Relaxed point defects in AgBiTeK4 (R3m)

Each is one defect in a periodic cell, named by the atoms that it adds and removes. Nearby atoms may have rearranged, and its site needn't be the most stable one. Unless it was free, the lattice is the bulk crystal's, which may come from another functional.

One Ag vacancy (Ag8Bi9K36Te9, net moment 0.9 μB), relaxed in r2SCAN+rVV10:
62
Lattice="-8.8178 -5.0909 0 8.8178 -5.0909 0 0 0 29.8397" pbc="T T T"
Ag -2.939 -5.091 0.015
Ag 2.939 -5.091 0.015
K 0 -6.737 1.466
K -2.983 -1.722 1.466
K 2.983 -1.722 1.466
Bi 0 0 2.345
Bi -2.939 -5.091 2.685
Bi 2.939 -5.091 2.685
K -5.948 -3.434 3.74
K 5.948 -3.434 3.74
K 0 -3.314 3.74
K 0 0 6.08
K -2.939 -5.091 6.174
K 2.939 -5.091 6.174
Te -5.876 -3.392 7.271
Te 0 -3.397 7.271
Te 5.876 -3.392 7.271
K 0 -6.802 8.797
K -2.927 -1.69 8.797
K 2.927 -1.69 8.797
Ag -5.872 -3.39 9.942
Ag 0 -3.402 9.942
Ag 5.872 -3.39 9.942
K -2.939 -5.091 11.505
K 2.939 -5.091 11.505
K 0 0 11.5
Bi -5.879 -3.394 12.601
Bi 0 -3.393 12.601
Bi 5.879 -3.394 12.601
K 0 -6.789 13.671
K -2.939 -1.697 13.671
K 2.939 -1.697 13.671
K -5.875 -3.392 16.092
K 0 -3.398 16.092
K 5.875 -3.392 16.092
Te 0 -6.792 17.204
Te -2.936 -1.695 17.204
Te 2.936 -1.695 17.204
K 0 0 18.738
K -2.939 -5.091 18.756
K 2.939 -5.091 18.756
Ag 0 -6.776 19.874
Ag -2.949 -1.703 19.874
Ag 2.949 -1.703 19.874
K -5.889 -3.4 21.449
K 0 -3.382 21.449
K 5.889 -3.4 21.449
Bi 0 -6.777 22.533
Bi -2.949 -1.703 22.533
Bi 2.949 -1.703 22.533
K -2.939 -5.091 23.647
K 2.939 -5.091 23.647
K 0 0 23.658
K 0 -6.835 26.042
K -2.899 -1.674 26.042
K 2.899 -1.674 26.042
Te -2.939 -5.091 27.199
Te 2.939 -5.091 27.199
Te 0 0 27.159
K -6.055 -3.496 28.668
K 6.055 -3.496 28.668
K 0 -3.19 28.668
